Relaxed structures: amorphous SiO2/HfO2 with an oxide layer of 75% Sc and 25% Ca

Each slab has the added oxide between SiO2 below and HfO2 above. Learned potentials melted, quenched and relaxed it. DFT then relaxed only its middle, for up to 12 steps.

A slab (Ca2Hf24O107Sc6Si24), relaxed in r2SCAN:
163
Lattice="10.5 0 0 0 10.5 0 0 0 29" pbc="T T F"
O 5.884 4.93 5.471
O 6.747 2.186 5.557
O 7.482 9.965 5.623
O 4.007 6.961 5.756
O 6.456 7.503 5.769
O 4.28 2.982 5.92
O 2.395 1.121 6.039
O 2.08 8.963 5.964
Si 5.82 3.424 6.127
O 1.711 3.65 6.123
O 1.597 6.34 6.093
Si 5.43 6.338 6.199
Si 7.099 0.85 6.424
Si 2.645 7.499 6.445
Si 7.484 8.54 6.435
O 9.919 5.189 6.543
O 8.898 7.745 6.482
Si 2.865 2.581 6.56
Si 1.023 4.974 6.734
Si 1.762 10.338 6.794
O 0.201 0.15 7.123
O 5.765 0.5 7.323
O 8.332 1.097 7.444
Si 9.241 6.435 7.372
O 6.34 3.605 7.668
O 5.428 6.012 7.814
O 2.886 7.628 8.05
O 7.07 8.876 7.983
O 7.943 5.783 8.063
O 3.097 2.569 8.159
O 2.472 10.2 8.238
Si 9.657 0.679 8.254
O 1.308 4.886 8.336
Si 6.574 5.019 8.451
O 10.321 6.966 8.493
Si 6.027 9.979 8.574
O 10.076 2.051 9.048
Si 3.154 8.936 8.972
O 4.735 9.194 9.102
O 9.392 10.074 9.362
Si 0.541 5.754 9.469
Si 3.216 2.553 9.769
O 6.608 0.289 9.861
O 6.491 4.903 10.013
O 4.207 1.326 10.183
Si 0.174 2.794 10.319
O 10.387 4.427 10.294
O 1.743 2.412 10.415
O 2.494 8.87 10.443
O 3.851 3.789 10.605
O 1.304 6.577 10.601
Si 5.686 1.192 10.861
O 6.494 2.546 11.128
Sc 9.088 9.959 11.246
Si 6.691 4.139 11.423
Si 1.419 8.023 11.365
O 10.081 1.93 11.635
O 10.426 8.619 11.555
O 8.101 4.462 12.038
O 5.401 0.43 12.249
Si 3.994 4.105 12.225
O 7.539 9.457 12.304
O 5.497 4.676 12.383
O 2.849 5.211 12.516
O 2.045 8.177 12.831
Ca 3.308 10.118 12.985
Si 0.264 1.989 13.153
Sc 9.176 5.585 13.197
O 3.737 2.973 13.345
O 0.753 3.562 13.29
Si 6.346 9.966 13.265
O 1.345 0.841 13.422
O 0.599 6.085 13.411
Si 1.672 4.915 13.562
O 5.192 9.056 13.9
O 8.928 7.323 14.074
O 9.586 1.777 14.255
O 7.015 0.422 14.402
Sc 0.605 7.999 14.369
O 8.937 4.866 15.031
O 10.183 9.742 14.961
O 3.467 0.806 15.119
O 2.252 4.905 15.089
Sc 3.506 2.733 15.329
O 2.137 8.968 15.317
Hf 8.547 0.232 15.589
Hf 1.42 0.295 15.577
Sc 9.65 3.194 15.722
O 1.414 2.417 15.808
Hf 8.485 6.741 15.906
Ca 4.285 9.156 15.939
O 7.649 8.781 16.011
O 6.671 5.863 16.271
O 0.094 6.708 16.263
O 8.108 2.201 16.377
O 5.451 3.373 16.672
Hf 1.586 5.501 16.886
O 10.447 0.814 17.161
Si 6.118 4.771 17.293
O 2.728 6.987 17.378
O 2.711 3.806 17.549
O 2.569 0.601 17.56
O 10.482 4.036 17.552
O 8 0.172 17.678
O 5.484 0.096 17.785
Hf 6.626 1.912 17.866
Hf 1.369 2.27 17.929
O 8.37 7.281 17.945
O 5.247 7.997 17.855
Hf 6.986 8.867 17.872
O 7.39 4.105 18.157
O 5.082 5.352 18.447
Hf 3.824 7.176 18.971
Hf 9.508 0.343 19.064
Hf 3.863 0.475 19.06
O 5.068 2.208 19.143
Hf 9.143 3.771 19.148
O 0.09 9.189 19.055
Sc 3.867 3.863 19.25
O 10.398 2.144 19.369
O 7.896 2.007 19.526
Hf 9.554 7.583 19.48
O 2.592 2.109 19.615
O 3.267 9.073 19.576
O 2.691 5.57 19.651
O 8.049 9.084 19.668
O 9.412 5.591 19.774
O 0.923 0.357 21.22
O 6.174 0.354 21.222
O 0.919 3.844 21.23
O 6.17 3.844 21.224
O 0.921 7.343 21.22
O 6.172 7.345 21.218
O 3.448 0.347 21.411
O 8.698 0.351 21.418
O 3.444 3.843 21.424
O 8.695 3.848 21.427
O 3.444 7.341 21.409
O 8.695 7.349 21.415
Hf 2.328 2.095 21.71
Hf 7.58 2.098 21.712
Hf 2.327 5.592 21.709
Hf 7.58 5.597 21.707
Hf 2.332 9.095 21.697
Hf 7.582 9.099 21.705
Hf 4.914 0.344 22.802
Hf 10.167 0.348 22.805
Hf 4.915 3.842 22.807
Hf 10.163 3.847 22.813
Hf 4.912 7.342 22.797
Hf 10.164 7.347 22.802
O 0.956 2.094 23.184
O 3.764 2.09 23.236
O 6.204 2.096 23.181
O 9.016 2.097 23.241
O 0.954 5.599 23.181
O 3.765 5.597 23.233
O 6.203 5.596 23.174
O 9.014 5.602 23.235
O 0.955 9.099 23.164
O 3.765 9.092 23.222
O 6.203 9.095 23.169
O 9.016 9.098 23.233

A slab (Ca2Hf24O107Sc6Si24), relaxed in r2SCAN:
163
Lattice="10.5 0 0 0 10.5 0 0 0 29" pbc="T T F"
O 0.84 8.941 5.338
O 9.098 7.178 5.58
O 3.725 9.862 5.601
O 5.346 7.885 5.657
O 8.989 4.465 5.842
O 6.382 10.398 5.791
O 1.665 0.791 5.904
O 8.192 1.866 5.997
O 4.191 5.452 6.033
Si 2.143 9.735 6.042
O 2.261 3.598 6.069
O 6.791 5.821 6.057
Si 9.937 8.491 6.117
Si 5.168 9.394 6.224
O 8.937 9.77 6.206
Si 8.383 5.905 6.327
Si 7.77 0.373 6.505
Si 5.375 6.476 6.455
Si 1.586 2.216 6.667
Si 9.028 3.075 6.694
O 0.037 2.566 6.872
Si 2.922 4.879 6.861
O 1.899 6.135 7.099
O 2.336 8.826 7.403
O 10.449 7.977 7.571
Si 1.474 7.513 7.879
O 5.347 9.317 7.853
O 8.534 5.994 7.952
O 7.542 0.557 8.101
O 2.355 1.893 8.053
O 5.153 6.781 8.052
O 8.458 3.424 8.192
O 3.437 4.273 8.291
Si 5.214 8.133 8.967
Si 2.932 2.97 9.106
Si 8.52 4.809 9.062
Si 7.027 10.173 9.387
O 1.556 7.567 9.47
O 6.782 8.538 9.479
O 5.661 0.342 9.856
O 4.168 2.384 9.928
O 0.106 10.039 9.932
O 9.847 5.094 9.995
O 7.27 4.941 10.081
O 1.763 3.25 10.219
O 4.395 7.972 10.333
Si 0.655 8.584 10.372
O 8.089 10.43 10.56
O 9.901 1.942 10.718
O 9.832 7.739 10.781
Si 4.829 1.243 10.856
Si 9.584 0.359 10.98
Si 10.03 6.147 11.243
Si 0.784 2.54 11.334
O 3.738 0.226 11.485
O 1.706 8.954 11.575
Si 7.186 5.382 11.652
O 6.129 6.599 11.82
O 0.962 6.157 11.927
Si 4.745 7.491 11.911
O 1.467 1.188 11.963
O 5.773 1.824 12.009
O 8.623 6.06 12.112
Si 2.35 10.376 12.172
O 4.412 4.007 12.423
O 3.45 6.681 12.421
O 0.619 3.606 12.496
O 9.61 10.343 12.489
O 6.986 4.111 12.586
Ca 8.13 8.563 12.651
Sc 2.595 4.631 12.778
Si 5.681 3.185 12.92
O 5.077 8.686 12.943
Hf 1.777 7.556 13.45
O 2.405 9.802 13.683
O 10.372 7.999 13.792
O 2.595 3.318 14.267
O 1.702 5.732 14.326
O 5.849 2.703 14.455
Sc 0.35 3.794 14.59
Ca 10.433 10.357 14.598
Sc 4.234 9.37 14.712
O 9.364 4.953 14.9
O 7.784 8.139 15.003
Sc 9.398 6.821 15.168
O 3.037 7.775 15.18
O 0.592 1.837 15.296
O 6.162 10.228 15.27
O 3.774 0.694 15.63
Hf 2.446 2.308 15.944
Hf 5.586 1.612 16.032
Si 7.473 9.437 15.978
O 8.794 10.345 16.05
Hf 2.299 6.078 16.311
O 1.382 4.216 16.393
O 0.41 7.171 16.417
O 4.256 2.958 16.812
O 3.905 5.594 17.459
O 6.858 9.17 17.456
O 6.594 2.387 17.661
O 6.716 5.633 17.764
O 1.644 2.151 17.908
Hf 5.397 4.205 18.044
O 1.046 9.381 18.107
O 1.552 5.968 18.215
Sc 0.359 4.066 18.267
Sc 0.026 0.755 18.387
Hf 0.11 7.487 18.425
O 9.498 2.621 18.589
O 9.562 5.579 18.66
O 8.802 7.922 19.051
O 8.798 0.271 19.186
O 3.688 0.523 19.188
O 3.689 7.758 19.298
Hf 7.723 2.107 19.396
Hf 7.733 6.016 19.381
Hf 7.334 9.325 19.381
O 4.024 4.004 19.541
Hf 3.002 5.926 19.54
Hf 2.579 9.399 19.512
Hf 2.786 2.252 19.575
O 6.787 4.044 19.826
O 6.445 0.6 19.983
O 1.242 0.685 20.024
O 1.422 3.989 19.963
O 6.494 7.547 20.012
O 1.258 7.596 20.059
O 2.491 2.321 21.616
O 7.74 2.332 21.608
O 2.493 5.827 21.615
O 7.743 5.818 21.608
O 2.489 9.323 21.616
O 7.737 9.32 21.607
O 5.213 2.325 21.803
O 10.466 2.325 21.802
O 5.216 5.824 21.801
O 10.468 5.826 21.807
O 5.212 9.325 21.803
O 10.463 9.325 21.802
Hf 1.083 0.575 22.098
Hf 6.329 0.575 22.091
Hf 1.085 4.074 22.099
Hf 6.336 4.074 22.093
Hf 1.085 7.576 22.1
Hf 6.332 7.575 22.09
Hf 3.751 2.323 23.198
Hf 8.998 2.324 23.192
Hf 3.753 5.823 23.196
Hf 8.998 5.822 23.194
Hf 3.748 9.323 23.199
Hf 8.996 9.323 23.191
O 2.456 0.573 23.57
O 4.899 0.574 23.623
O 7.706 0.576 23.556
O 10.146 0.574 23.62
O 2.462 4.076 23.568
O 4.903 4.073 23.621
O 7.709 4.076 23.569
O 10.15 4.072 23.622
O 2.459 7.576 23.572
O 4.902 7.573 23.619
O 7.707 7.572 23.56
O 10.148 7.575 23.623

A slab (Ca2Hf24O107Sc6Si24), relaxed in r2SCAN:
163
Lattice="10.5 0 0 0 10.5 0 0 0 28" pbc="T T F"
O 9.739 0.756 5.008
O 1.187 9.284 5.138
O 9.006 8.667 5.336
O 8.738 3.546 5.435
O 8.251 6.157 5.42
Si 10.173 9.781 5.595
O 3.973 8.956 5.737
O 2.245 6.961 5.795
O 6.047 0.08 5.853
Si 9.345 2.083 5.919
O 5.645 2.652 5.945
O 3.972 4.904 5.944
O 6.487 8.022 6.006
Si 2.411 8.58 6.01
Si 8.047 7.609 6.133
Si 8.325 4.835 6.357
Si 5.438 9.182 6.413
O 3.032 2.526 6.463
O 0.265 2.458 6.585
Si 4.377 3.445 6.576
Si 6.451 1.424 6.657
Si 2.793 5.747 6.723
O 8.058 1.578 6.779
Si 1.647 2.975 7.217
O 1.712 4.614 7.195
O 6.914 4.845 7.204
O 10.213 9.863 7.215
O 9.506 5.06 7.469
O 2.159 9.079 7.546
O 8.411 7.379 7.742
O 3.34 6.514 8.036
O 4.755 3.789 8.137
O 0.404 7.352 8.139
O 5.422 9.258 8.056
O 5.941 1.275 8.19
Si 0.667 8.96 8.159
Si 9.608 6.411 8.368
O 1.731 2.239 8.647
Si 6.05 4.673 8.585
O 5.609 6.227 9.087
Si 6.069 10.397 9.067
Si 4.116 6.777 9.381
O 7.697 10.235 9.434
O 10.392 9.229 9.591
O 10.147 1.158 9.752
O 3.765 8.273 9.823
Si 1.285 1.336 9.893
O 6.804 4.192 9.92
O 9.492 6.017 9.904
O 2.322 0.065 10.021
Si 9.238 10.305 10.027
O 5.052 10.405 10.351
O 3.489 5.851 10.529
Si 3.592 9.661 10.629
O 1.361 2.147 11.305
O 1.122 4.863 11.282
Si 10.237 5.796 11.338
O 9.052 10.229 11.63
Si 2.681 5.154 11.69
Sc 7.166 5.182 11.657
O 3.446 3.736 11.933
O 0.246 7.167 11.94
O 9.138 4.832 12.066
O 3.243 9.138 12.143
O 7.422 7.058 12.248
Si 2.559 2.462 12.389
O 3.468 1.192 12.505
Ca 10.034 2.887 12.727
O 2.909 5.954 13.085
Sc 1.736 7.712 13.098
Si 9.608 10.023 13.128
O 0.7 9.692 13.285
O 6.255 4.613 13.396
O 1.693 2.945 13.684
Si 7.625 7.719 13.683
O 9.338 0.917 13.938
O 8.9 8.75 13.856
Hf 3.326 10.294 13.927
O 6.383 8.746 13.996
Sc 4.416 4.72 14.306
O 9.117 3.51 14.635
O 4.288 2.823 14.821
O 0.634 7.208 14.772
O 2.686 8.608 14.777
O 5.04 0.179 14.853
O 7.59 6.663 14.936
Sc 7.508 4.517 15.063
O 2.174 0.709 15.251
Sc 0.757 9.223 15.352
Si 6.016 9.49 15.364
Hf 2.39 2.685 15.616
Hf 9.228 1.901 15.834
O 2.683 4.804 15.924
O 5.266 5.256 16.066
O 7.2 2.728 16.167
O 7.104 10.396 16.194
Sc 5.433 1.662 16.329
O 10.27 0.148 16.45
O 0.51 2.89 16.372
Hf 1.488 6.433 16.38
O 5.319 8.405 16.359
Hf 6.643 6.749 16.904
O 7.729 5.095 17.151
O 0.749 8.365 17.241
O 3.865 2.727 17.327
O 4.188 0.111 17.442
O 0.284 5.42 17.47
O 3.001 6.859 17.646
O 7.853 8.137 17.602
Hf 4.068 5.004 17.838
O 9.121 2.053 17.911
Hf 4.132 8.493 18.203
Hf 7.427 10.109 18.218
Hf 0.558 10.191 18.223
O 6.378 1.467 18.267
Hf 7.458 3.311 18.308
Hf 0.416 3.488 18.332
O 1.575 1.526 18.418
O 5.291 6.699 18.372
Ca 9.515 6.886 18.634
Hf 3.529 1.355 18.775
O 5.655 4.143 18.897
O 2.299 4.224 18.898
O 5.788 9.376 19.018
O 2.448 9.623 18.972
O 9.282 9.776 18.995
O 9.187 4.3 19.064
O 0.466 2.863 20.585
O 3.991 2.864 20.588
O 7.479 2.861 20.591
O 0.481 8.114 20.584
O 4.001 8.116 20.581
O 7.491 8.113 20.586
O 0.482 0.141 20.776
O 3.986 0.143 20.774
O 7.485 0.143 20.783
O 0.483 5.389 20.783
O 3.989 5.39 20.784
O 7.485 5.392 20.789
Hf 2.233 4.283 21.068
Hf 5.736 4.277 21.077
Hf 9.231 4.277 21.074
Hf 2.235 9.532 21.061
Hf 5.737 9.528 21.065
Hf 9.232 9.527 21.067
Hf 0.478 1.615 22.168
Hf 3.983 1.613 22.169
Hf 7.481 1.615 22.176
Hf 0.487 6.866 22.169
Hf 3.992 6.869 22.169
Hf 7.489 6.868 22.176
O 2.225 2.913 22.535
O 2.242 8.166 22.532
O 5.742 8.165 22.544
O 9.237 8.164 22.546
O 2.232 0.473 22.586
O 5.728 0.468 22.592
O 9.233 0.468 22.594
O 5.73 2.911 22.554
O 9.224 2.912 22.552
O 2.238 5.727 22.592
O 5.736 5.723 22.6
O 9.24 5.721 22.598

A slab (Ca2Hf24O107Sc6Si24), relaxed in r2SCAN:
163
Lattice="10.5 0 0 0 10.5 0 0 0 29" pbc="T T F"
O 8.508 2.124 5.496
O 2.84 7.321 5.546
O 8 7.351 5.507
O 0.157 7.94 5.463
O 0.565 1.267 5.651
O 5.884 2.443 5.736
O 5.411 6.386 5.711
O 2.162 9.77 5.66
O 3.276 1.653 5.867
O 7.429 4.682 5.864
O 9.048 9.944 5.862
Si 1.643 8.293 6.043
Si 9.534 1 6.129
Si 9.2 8.319 6.113
Si 7.337 3.072 6.17
Si 6.974 6.236 6.183
Si 1.981 0.748 6.276
Si 3.934 6.487 6.405
O 3.195 5.057 6.63
Si 4.66 1.943 6.685
O 4.979 0.571 7.501
O 1.437 8.235 7.64
O 9.583 1.3 7.732
O 9.196 7.953 7.716
O 7.467 2.858 7.777
O 4.41 3.12 7.774
O 7.012 6.582 7.784
O 4.149 7.168 7.847
O 1.915 0.639 7.921
Si 3.121 4.091 7.918
O 1.792 3.168 8.05
O 7.395 0.229 8.348
Si 8.22 1.629 8.536
Si 8.152 7.243 8.744
Si 5.835 0.018 8.754
O 5.668 8.921 8.8
Si 1.863 1.843 9.013
Si 4.476 7.945 9.173
Si 1.641 8.478 9.185
O 3.315 4.87 9.328
O 3.189 8.854 9.448
O 8.945 6.044 9.509
O 3.179 1.758 9.95
O 1.253 7.067 9.875
O 7.756 8.258 9.942
O 8.401 1.918 10.085
O 0.916 9.617 10.093
O 5.392 0.532 10.211
O 0.717 1.995 10.173
O 4.658 6.887 10.389
Si 3.841 5.489 10.724
Si 4.026 0.883 11.024
Si 8.944 5.715 11.09
O 8.396 4.246 11.262
Si 8.332 2.681 11.489
Si 1.228 6.766 11.47
Si 7.727 8.263 11.581
Si 1.539 9.69 11.619
O 3.093 10.186 11.607
O 2.509 5.798 11.694
Si 0.709 1.928 11.796
O 4.667 4.673 11.785
O 10.386 5.943 11.787
O 7.879 6.63 11.896
O 4.476 1.702 12.31
O 7.029 2.325 12.291
O 9.692 2.336 12.329
O 1.42 8.192 12.252
O 8.854 9.145 12.28
O 0.745 0.376 12.373
O 6.392 8.614 12.43
O 1.654 2.743 12.784
Ca 5.786 6.403 13.155
Si 5.73 2.113 13.252
Sc 3.128 4.274 13.441
Sc 7.587 9.813 13.765
O 5.189 3.409 13.998
O 6.22 0.896 14.195
O 1.583 5.163 14.403
Sc 10.471 1.95 14.461
O 4.095 5.723 14.501
O 8.946 0.782 14.604
O 6.85 5.747 15.015
O 7.232 9.429 15.643
Hf 5.476 4.53 15.744
Ca 8.849 5.125 15.746
O 10.227 3.185 15.8
O 3.474 3.643 15.927
Hf 7.392 1.025 16
O 7.025 3.085 16.001
Hf 2.545 5.559 16.047
O 4.389 6.037 17.088
O 1.682 6.996 17.221
O 9.007 6.901 17.319
O 5.991 1.105 17.429
O 8.699 1.646 17.553
O 1.671 1.809 17.573
O 1.654 4.389 17.603
Sc 7.216 8.344 17.574
O 1.73 9.468 17.693
O 8.959 9.488 17.655
O 5.321 3.854 17.808
O 8.708 4.229 17.8
O 5.234 8.988 17.756
Hf 3.307 3.016 17.883
Hf 10.482 2.966 17.951
Hf 0.053 8.206 17.992
Sc 3.421 8.182 18.029
Hf 7.084 2.907 18.242
O 6.845 6.656 18.769
O 3.71 1.394 18.998
Hf 5.349 0.063 19.114
Hf 1.813 0.353 19.131
Hf 5.116 5.581 19.107
Hf 8.8 0.293 19.228
Hf 8.717 5.714 19.155
Sc 1.707 5.65 19.296
O 10.495 1.491 19.367
O 3.505 6.773 19.424
O 10.487 6.816 19.42
O 7.119 9.41 19.531
O 7.076 1.479 19.631
O 3.441 4.183 19.569
O 10.492 4.23 19.601
O 3.492 9.502 19.644
O 7.008 4.323 19.7
O 0.048 9.473 19.654
O 1.77 0.121 21.294
O 5.268 0.128 21.29
O 8.765 0.124 21.291
O 1.77 5.372 21.295
O 5.267 5.379 21.292
O 8.768 5.373 21.29
O 1.767 2.843 21.486
O 8.768 2.846 21.486
O 5.267 2.851 21.484
O 1.767 8.093 21.488
O 5.267 8.101 21.491
O 8.768 8.096 21.481
Hf 0.019 3.96 21.776
Hf 3.517 3.964 21.776
Hf 7.018 3.965 21.773
Hf 0.018 9.21 21.773
Hf 3.516 9.213 21.778
Hf 7.018 9.215 21.774
Hf 1.767 1.374 22.878
Hf 5.267 1.378 22.874
Hf 8.766 1.375 22.876
Hf 1.767 6.624 22.879
Hf 5.267 6.627 22.879
Hf 8.767 6.626 22.873
O 0.016 0.08 23.244
O 7.018 0.082 23.249
O 0.017 5.33 23.247
O 7.018 5.332 23.247
O 3.519 0.082 23.251
O 0.017 2.522 23.305
O 3.517 2.523 23.302
O 7.016 2.525 23.299
O 3.518 5.332 23.25
O 0.015 7.773 23.302
O 3.515 7.773 23.306
O 7.02 7.775 23.301

A slab (Ca2Hf24O107Sc6Si24), relaxed in r2SCAN:
163
Lattice="10.5 0 0 0 10.5 0 0 0 29" pbc="T T F"
O 2.934 7.616 5.259
O 2.021 5.082 5.413
O 2.283 10.496 5.627
O 10.009 3.853 5.778
O 4.697 5.555 5.817
Si 3.159 6.142 5.943
O 1.854 2.555 6.033
O 7.084 4.106 6.034
Si 2.674 8.983 6.141
Si 1.091 3.98 6.211
O 6.705 0.15 6.392
Si 2.622 1.268 6.611
O 4.266 1.364 6.599
Si 8.585 3.684 6.625
O 9.384 10.019 6.588
Si 6.032 5.204 6.707
O 4.204 9.258 6.719
Si 5.177 0.056 6.998
O 8.49 2.088 6.968
O 6.965 6.523 6.961
O 1.292 8.655 6.973
Si 8.154 0.487 7.119
O 9.471 7.399 7.191
Si 10.236 8.835 7.384
O 2.877 6.383 7.53
O 1.141 4.42 7.778
O 8.774 4.814 7.805
Si 8.352 6.4 7.823
O 2.164 1.002 8.171
O 5.543 4.683 8.181
Si 2.068 5.465 8.594
O 5.476 10.496 8.561
O 8.065 0.122 8.697
O 10.206 9.215 8.964
O 10.198 1.23 9.169
O 4.979 2.444 9.196
O 8.234 6.917 9.346
Si 4.8 4.022 9.428
Si 1.251 1.2 9.525
O 3.228 4.657 9.506
O 1.259 6.366 9.635
Si 9.342 10.411 9.662
Si 5.246 0.986 9.829
O 1.314 2.555 10.45
O 3.895 0.66 10.623
O 1.526 10.454 10.557
O 5.323 4.407 10.885
Si 8.547 6.928 10.901
O 6.332 0.927 11.043
Si 0.801 6.122 11.175
O 9.117 10.156 11.169
O 0.142 4.665 11.306
O 10.067 7.15 11.407
Si 2.808 10.42 11.525
Si 0.282 3.095 11.624
O 7.727 5.645 11.551
Sc 3.856 5.336 11.793
O 5.233 7.071 11.792
O 7.685 7.982 11.839
O 3.325 8.904 11.82
O 9.265 2.575 11.948
O 2.028 6.295 12.197
Si 6.771 6.693 12.359
Si 6.238 0.574 12.634
Si 4.579 8.373 12.681
O 2.62 0.698 12.922
O 5.72 9.521 12.854
O 1.1 2.822 12.991
Ca 9.218 9.34 13.136
O 7.753 0.821 13.269
Si 8.391 2.372 13.326
O 3.827 4.422 13.451
O 5.231 1.394 13.576
O 7.05 3.305 13.569
O 0.257 0.288 13.85
Si 1.411 1.417 13.758
O 6.649 6.471 13.894
O 4.127 7.608 14.002
Sc 2.27 6.492 14.381
Hf 5.042 3.244 14.472
O 9.256 2.857 14.627
O 0.872 7.887 14.649
O 0.792 5.326 15.062
O 1.71 1.823 15.274
Sc 7.848 4.355 15.265
O 5.889 4.695 15.517
Hf 5.556 6.771 15.609
Sc 0.833 9.81 15.579
Ca 5.008 0.068 15.745
O 8.406 6.117 15.831
O 9.383 8.895 15.801
O 2.832 9.482 15.813
Sc 0.543 3.427 15.924
O 3.602 6.067 15.902
O 6.238 8.642 15.884
O 4.453 2.31 16.136
Hf 10.235 6.86 16.085
O 7.243 0.55 16.571
O 7.793 3.659 17.139
Hf 7.821 9.156 17.16
O 2.04 3.798 17.36
O 10.201 4.988 17.399
O 1.325 7.259 17.414
O 10.235 2.299 17.484
O 6.441 6.662 17.551
O 1.042 10.268 17.592
Hf 8.147 1.792 17.843
Hf 3.059 5.609 17.776
Hf 2.79 9.208 17.763
Hf 3.512 2.387 17.947
O 3.996 0.253 18.133
Sc 8.152 5.502 18.051
O 3.929 7.524 18.087
O 9.166 7.522 18.062
O 9.005 10.386 18.339
O 4.356 4.231 18.41
O 6.401 9.275 18.904
Hf 0.314 3.805 19
Hf 0.138 0.592 19.221
Hf 0.329 7.112 19.223
Hf 5.608 7.44 19.195
O 1.731 2.109 19.312
O 6.954 1.495 19.384
O 1.737 5.543 19.367
O 1.899 8.734 19.563
O 9.487 2.274 19.731
O 6.973 5.009 19.651
O 9.574 5.463 19.738
O 4.347 2.121 19.785
Hf 5.419 0.401 20.272
O 4.396 6.113 20.405
Hf 5.34 4.009 20.488
O 6.864 7.364 20.802
O 1.251 0.124 21.004
O 4.778 8.815 21.006
O 9.262 0.099 21.128
O 0.886 3.979 21.129
O 1.105 7.239 21.144
Hf 2.462 1.987 21.266
Hf 8.068 1.845 21.418
O 3.51 3.806 21.419
Hf 2.405 5.6 21.444
Hf 8.101 5.667 21.384
O 9.147 7.457 21.382
O 6.235 2.64 21.533
Hf 2.693 9.024 21.453
O 8.757 3.763 21.623
O 3.689 0.448 21.691
O 6.761 0.261 21.787
Hf 7.764 8.967 21.789
O 6.192 5.18 22.163
Hf 5.319 7.044 22.242
O 3.323 7.191 22.504
Hf 0.069 0.197 22.717
Hf 10.393 3.812 22.823
Hf 0.008 7.35 22.843
O 1.281 2.029 22.929
O 9.277 1.847 23.111
O 1.362 9.075 23.083
O 1.274 5.455 23.152
O 9.298 5.638 23.164
O 6.594 8.171 23.194
O 9.335 9.107 23.267

A slab (Ca2Hf24O107Sc6Si24), relaxed in r2SCAN:
163
Lattice="10.5 0 0 0 10.5 0 0 0 29" pbc="T T F"
O 0.076 7.246 5.407
O 2.615 6.814 5.583
O 7.717 6.801 5.937
O 3.907 4.44 5.988
O 1.752 9.341 6.049
O 5.443 2.107 6.074
O 6.523 4.466 6.125
O 3.986 0.092 6.234
O 5.176 6.732 6.226
Si 1.427 7.761 6.159
Si 9.23 7.217 6.337
Si 3.738 6.014 6.416
O 6.92 10.473 6.42
O 9.103 8.836 6.522
Si 5.208 3.607 6.551
Si 6.545 5.991 6.693
Si 5.449 0.635 6.753
Si 2.524 10.424 6.981
O 1.488 1.186 7.207
Si 8.323 10.082 7.19
O 9.348 0.839 7.392
O 10.342 3.313 7.421
O 9.539 5.99 7.381
O 1.266 7.563 7.776
Si 0.108 1.765 7.901
O 3.376 6.123 8.001
O 5.057 3.62 8.168
Si 10.142 4.735 8.201
O 6.45 5.825 8.343
O 5.37 0.556 8.373
O 2.964 9.984 8.5
O 7.96 9.428 8.617
O 1.083 5.178 8.812
Si 2.001 6.512 8.772
Si 5.653 4.68 9.231
Si 4.172 0.146 9.379
O 0.303 1.876 9.504
O 9.175 4.562 9.481
O 3.772 1.566 10.071
Si 8.44 9.586 10.142
O 4.448 5.208 10.175
O 6.636 3.955 10.277
O 2.439 6.931 10.267
O 10.058 9.29 10.3
O 7.887 0.559 10.502
O 4.548 9.628 10.58
Si 9.723 5.024 10.94
Si 0.461 2.426 11.029
O 10.16 6.574 10.962
Si 3.622 6.203 11.143
O 0.485 4.053 11.246
O 8.159 8.234 11.195
Si 9.919 8.105 11.444
O 4.782 7.33 11.466
Si 3.399 1.953 11.595
O 1.779 1.796 11.69
Si 7.035 3.965 11.84
O 9.663 2.024 11.853
O 8.423 4.875 11.928
Si 8.268 1.222 11.965
Si 4.552 8.903 12.047
O 3.868 3.317 12.246
O 7.19 2.432 12.323
Sc 6.743 7.032 12.387
O 4.123 0.806 12.527
O 3.123 5.693 12.568
O 6.062 4.902 12.758
O 0.191 8.406 12.778
O 5.952 8.855 12.892
O 8.498 10.476 12.862
O 3.353 8.881 13.153
Hf 4.174 4.563 13.846
Si 3.96 0.931 14.138
O 7.68 6.98 14.083
Sc 1.261 9.441 14.145
Ca 7.622 9.464 14.443
O 2.357 0.85 14.474
O 4.473 2.424 14.633
O 4.804 6.547 14.562
O 4.979 10.46 14.911
O 7.703 1.363 14.961
Sc 4.306 8.536 15.057
O 10.178 9.96 15.119
O 2.848 4.289 15.495
Hf 6.539 6.392 15.552
Sc 9.533 1.16 15.743
O 5.941 4.344 15.685
Hf 6.243 2.24 15.752
O 0.153 2.763 15.761
O 2.422 8.838 15.796
Sc 2.076 2.353 15.915
O 6.288 8.311 16.085
O 3.142 1.072 17.171
O 5.83 1.102 17.316
O 7.565 3.095 17.263
Ca 9.808 4.334 17.309
O 1.087 5.934 17.343
O 7.582 5.871 17.324
O 8.445 0.357 17.414
O 0.47 0.534 17.511
Hf 2.81 4.881 17.451
O 4.561 6.063 17.481
Hf 2.392 9.719 17.634
O 4.368 9.1 17.748
Sc 6.395 9.57 17.79
O 4.251 3.415 17.922
O 1.616 3.27 17.982
Hf 6.055 4.398 17.981
O 0.421 8.748 18.118
Si 9.669 9.867 18.134
O 8.493 8.649 18.254
Hf 4.495 1.57 18.829
Hf 7.782 1.789 18.949
O 9.559 2.813 19.033
Hf 0.975 6.974 19.025
Hf 0.792 1.819 19.068
Hf 7.835 6.948 19.057
Hf 4.379 7.363 19.06
O 6.198 8.16 19.23
O 2.573 8.27 19.177
O 6.175 2.927 19.385
O 2.691 5.727 19.441
O 9.656 6.002 19.419
O 6.2 0.354 19.533
O 2.619 0.628 19.514
O 6.193 5.659 19.546
O 9.664 0.239 19.565
O 0.912 6.871 21.15
O 7.905 6.865 21.148
O 0.909 1.624 21.169
O 4.399 1.623 21.168
O 7.906 1.619 21.166
O 4.395 6.871 21.151
O 7.907 9.592 21.345
O 0.907 4.341 21.361
O 4.407 4.342 21.362
O 7.907 4.337 21.352
O 0.91 9.595 21.351
O 4.405 9.596 21.352
Hf 2.657 0.215 21.649
Hf 6.157 0.209 21.644
Hf 9.659 0.209 21.644
Hf 2.657 5.459 21.64
Hf 6.158 5.453 21.635
Hf 9.657 5.452 21.635
Hf 0.909 8.119 22.736
Hf 4.405 8.12 22.737
Hf 7.907 8.118 22.731
Hf 0.907 2.872 22.756
Hf 4.407 2.873 22.755
Hf 7.907 2.87 22.752
O 2.656 1.576 23.131
O 6.157 1.574 23.121
O 9.657 1.572 23.124
O 2.656 6.826 23.115
O 6.155 6.825 23.102
O 9.658 6.822 23.103
O 2.657 4.021 23.174
O 6.16 4.019 23.174
O 9.653 4.017 23.173
O 2.657 9.269 23.168
O 6.159 9.265 23.163
O 9.656 9.262 23.161
